Relaxed surfaces of TiW3N16Si8K (P-6m2)

Miller indices refer to the conventional cell with roughly a = 5.8 Å, c = 12.0 Å. A slab's termination, or an adsorbate's site, needn't be the most stable one. Unless it was free, the lattice is the bulk crystal's, which may come from another functional.

A (20-21) slab (5 K, 80 N, 40 Si, 5 Ti and 15 W atoms), relaxed in r2SCAN+rVV10 with the first 70 atoms held:
145
Lattice="5.795 0 0 2.8975 24.368 0 0 0 30.1993" pbc="T T F"
N 1.456 2.562 12.597
N 4.339 2.562 12.597
N 2.897 14.74 12.592
N 5.795 14.749 12.585
W 1.453 11.151 12.689
W 4.342 11.151 12.689
W 2.897 23.334 12.695
Ti 5.795 23.334 12.691
Si 2.897 8.119 12.901
Si 5.795 8.069 12.897
Si 4.341 20.302 12.911
Si 7.249 20.302 12.911
N 5.795 9.749 13.251
N 2.897 9.777 13.253
N 4.343 21.96 13.258
N 7.247 21.96 13.258
N 1.456 7.381 13.611
N 4.339 7.381 13.611
N 2.897 19.572 13.609
N 5.795 19.567 13.599
N 2.897 12.181 13.759
N 5.795 12.207 13.768
N 4.343 24.364 13.764
N 7.247 24.364 13.764
K 2.897 4.8 13.919
Si 1.443 1.654 14.115
Si 4.352 1.654 14.115
Si 2.897 13.839 14.105
Si 5.795 13.887 14.122
N 2.897 2.048 15.041
N 5.795 2.04 15.047
Ti 2.897 10.634 15.147
N 4.339 14.229 15.053
N 7.251 14.229 15.053
W 4.342 22.818 15.144
W 7.248 22.818 15.144
W 5.795 10.633 15.151
Si 1.443 7.601 15.366
Si 4.352 7.601 15.366
Si 5.795 19.737 15.353
Si 2.897 19.787 15.357
N 1.446 9.259 15.714
N 4.349 9.259 15.714
N 2.897 21.444 15.709
N 5.795 21.417 15.706
N 2.897 6.867 16.055
N 5.795 6.871 16.064
N 4.339 19.048 16.067
N 7.251 19.048 16.067
N 1.446 11.663 16.22
N 4.349 11.663 16.22
N 2.897 23.848 16.215
N 5.795 23.874 16.224
K 2.897 16.467 16.374
Si 5.795 1.139 16.561
Si 2.897 1.186 16.577
Si 4.352 13.321 16.57
Si 7.238 13.321 16.57
N 1.442 1.528 17.508
N 4.353 1.528 17.508
N 2.897 13.715 17.496
N 5.795 13.707 17.503
W 1.445 10.117 17.6
W 4.35 10.117 17.6
Ti 2.897 22.301 17.602
W 5.795 22.3 17.606
Si 2.897 7.036 17.808
Si 5.795 7.086 17.813
Si 4.352 19.268 17.822
Si 7.238 19.268 17.822
Ti 0 0.001 7.819
Si 4.285 21.221 7.877
Si 7.305 21.221 7.877
W 5.795 24.356 7.885
N 4.361 22.984 8.137
N 7.229 22.984 8.137
N 1.463 1.146 8.664
N 4.332 1.146 8.664
N 5.795 20.643 8.667
N 2.897 20.606 8.784
Si 1.385 2.858 9.148
Si 4.41 2.858 9.148
N 2.897 3.071 10.091
N 5.795 3.054 10.218
W 4.32 23.877 10.186
W 7.27 23.877 10.186
Si 1.421 8.523 10.346
Si 4.374 8.523 10.346
Ti 5.795 11.67 10.322
W 2.897 11.651 10.368
Si 5.795 20.833 10.405
Si 2.897 20.772 10.471
N 1.47 10.281 10.614
N 4.325 10.281 10.614
N 5.795 22.516 10.74
N 2.897 22.48 10.794
N 2.897 0.532 11.246
N 2.897 7.949 11.157
N 5.795 7.916 11.197
N 4.324 12.788 11.166
N 7.266 12.788 11.166
N 4.365 20.12 11.167
N 7.225 20.12 11.167
N 5.795 0.533 11.313
K 5.795 17.503 11.346
Si 2.897 2.214 11.622
Si 4.343 14.533 11.566
Si 7.247 14.533 11.566
Si 5.795 2.233 11.702
N 2.897 8.788 17.98
N 5.795 8.803 18.037
N 4.359 20.972 18.207
N 7.231 20.972 18.207
N 1.439 6.422 18.391
N 4.356 6.422 18.391
N 2.897 18.583 18.419
N 5.795 18.593 18.432
N 2.897 11.208 18.503
N 5.795 11.197 18.527
N 4.363 23.284 18.695
N 7.227 23.284 18.695
Si 1.451 0.651 19.051
Si 4.344 0.651 19.051
Si 2.897 12.893 19.122
Si 5.795 12.862 19.1
K 5.795 4.319 19.556
N 2.897 0.988 19.9
N 5.795 1.002 19.891
N 4.355 13.246 19.871
N 7.235 13.246 19.871
W 4.355 21.721 20.217
W 7.235 21.721 20.217
Si 2.897 18.57 20.271
Si 5.795 18.607 20.262
N 2.897 20.355 20.513
N 5.795 20.36 20.556
N 4.356 17.921 20.759
N 7.234 17.921 20.759
N 2.897 22.823 21.021
N 5.795 22.812 21.068
K 5.795 15.413 21.26
Si 2.897 0.183 21.535
Si 5.795 0.179 21.531
N 1.447 0.497 22.276
N 4.348 0.497 22.276

A (20-23) slab (5 K, 80 N, 40 Si, 5 Ti and 15 W atoms), relaxed in r2SCAN+rVV10 with the first 46 atoms held:
145
Lattice="5.795 0 0 2.8975 28.2009 0 0 0 26.0913" pbc="T T F"
K 2.897 27.883 11.842
N 1.456 10.805 11.946
N 4.339 10.805 11.946
N 2.897 24.912 11.935
N 5.795 24.902 11.939
Si 2.897 3.102 12.024
Si 5.795 3.148 12.045
N 1.446 7.993 12.146
N 4.349 7.993 12.146
Si 4.341 17.243 12.053
Si 7.249 17.243 12.053
N 5.795 22.097 12.142
N 2.897 22.118 12.159
N 5.795 16.316 12.443
N 1.442 2.208 12.453
N 4.353 2.208 12.453
N 2.897 16.317 12.453
N 2.897 4.554 12.94
W 1.445 6.064 12.901
W 4.35 6.064 12.901
W 2.897 20.161 12.907
Ti 5.795 20.163 12.903
N 5.795 4.579 12.952
N 4.343 18.677 12.956
N 7.247 18.677 12.956
Si 5.795 23.531 13.044
Si 1.443 9.425 13.052
Si 4.352 9.425 13.052
Si 2.897 23.57 13.076
K 2.897 12.443 13.964
N 2.897 9.472 14.057
N 5.795 9.462 14.061
Si 5.795 15.863 14.145
N 4.353 23.566 14.068
N 7.236 23.566 14.068
Si 1.454 1.803 14.175
Si 4.341 1.803 14.175
Si 2.897 15.909 14.167
N 2.897 6.678 14.281
N 5.795 6.656 14.263
N 4.343 20.754 14.268
N 7.247 20.754 14.268
N 2.897 0.877 14.575
N 5.795 0.875 14.564
N 4.339 14.969 14.575
N 7.251 14.969 14.575
Si 5.795 5.926 7.576
N 1.421 10.417 7.736
N 4.374 10.417 7.736
N 2.897 24.561 7.716
Si 4.406 19.966 7.767
Si 7.184 19.966 7.767
N 5.795 24.552 7.848
Si 2.897 5.832 7.966
N 2.897 7.492 7.986
N 2.897 19.114 8.215
N 1.448 5.001 8.25
N 4.347 5.001 8.25
N 5.795 19.025 8.307
N 4.362 21.538 8.499
N 7.228 21.538 8.499
N 5.795 7.422 8.569
Si 1.446 11.933 8.616
Si 4.349 11.933 8.616
Si 5.795 26.163 8.584
W 1.524 8.893 8.668
W 4.271 8.893 8.668
Ti 2.897 22.977 8.679
W 5.795 23.006 8.752
Si 2.897 25.735 8.842
N 2.897 11.995 9.684
N 5.795 12.025 9.709
N 4.329 26.162 9.733
N 7.261 26.162 9.733
K 5.795 14.949 9.77
Si 1.442 4.462 9.909
Si 4.353 4.462 9.909
Si 2.897 18.543 9.876
Si 5.795 18.564 9.963
N 2.897 9.301 10.081
N 5.795 9.346 10.057
N 4.359 23.45 10.082
N 7.231 23.45 10.082
N 2.897 3.585 10.347
N 5.795 3.577 10.343
N 4.344 17.65 10.341
N 7.246 17.65 10.341
N 1.444 5.937 10.813
N 4.351 5.937 10.813
Ti 2.897 7.394 10.848
W 5.795 7.4 10.763
N 2.897 20.001 10.809
N 5.795 20.027 10.833
W 4.338 21.492 10.755
W 7.252 21.492 10.755
Si 2.897 10.8 10.943
Si 5.795 10.823 10.959
Si 4.362 24.913 10.965
Si 7.228 24.913 10.965
W 2.897 4.755 15.019
Ti 5.795 4.798 15.045
N 5.795 17.348 15.039
W 4.329 18.868 15.033
W 7.261 18.868 15.033
N 1.428 3.245 15.113
N 4.367 3.245 15.113
N 2.897 17.373 15.053
Si 2.897 8.147 15.249
Si 5.795 8.113 15.216
Si 4.346 22.214 15.23
Si 7.244 22.214 15.23
Si 2.897 28.078 16.025
N 1.441 8.121 16.141
N 4.354 8.121 16.141
N 2.897 22.209 16.146
N 5.795 22.219 16.154
Si 2.897 0.319 16.287
Si 4.349 14.439 16.356
Si 7.241 14.439 16.356
N 2.897 19.394 16.421
N 1.501 5.252 16.511
N 4.294 5.252 16.511
N 5.795 19.363 16.478
N 2.897 13.714 16.628
N 4.373 27.674 16.565
N 7.217 27.674 16.565
N 5.795 13.735 16.702
K 5.795 25.227 16.938
Ti 2.897 17.398 17.02
W 5.795 17.38 16.988
N 2.897 1.932 17.121
W 1.545 3.368 17.101
W 4.25 3.368 17.101
N 4.376 16.198 17.204
N 7.214 16.198 17.204
Si 1.448 6.826 17.486
Si 4.347 6.826 17.486
Si 2.897 20.914 17.458
Si 5.795 20.916 17.477
N 5.795 3.061 18.124
K 5.795 9.782 18.23
N 2.897 6.958 18.255
N 5.795 6.982 18.252
N 4.343 20.924 18.254
N 7.247 20.924 18.254
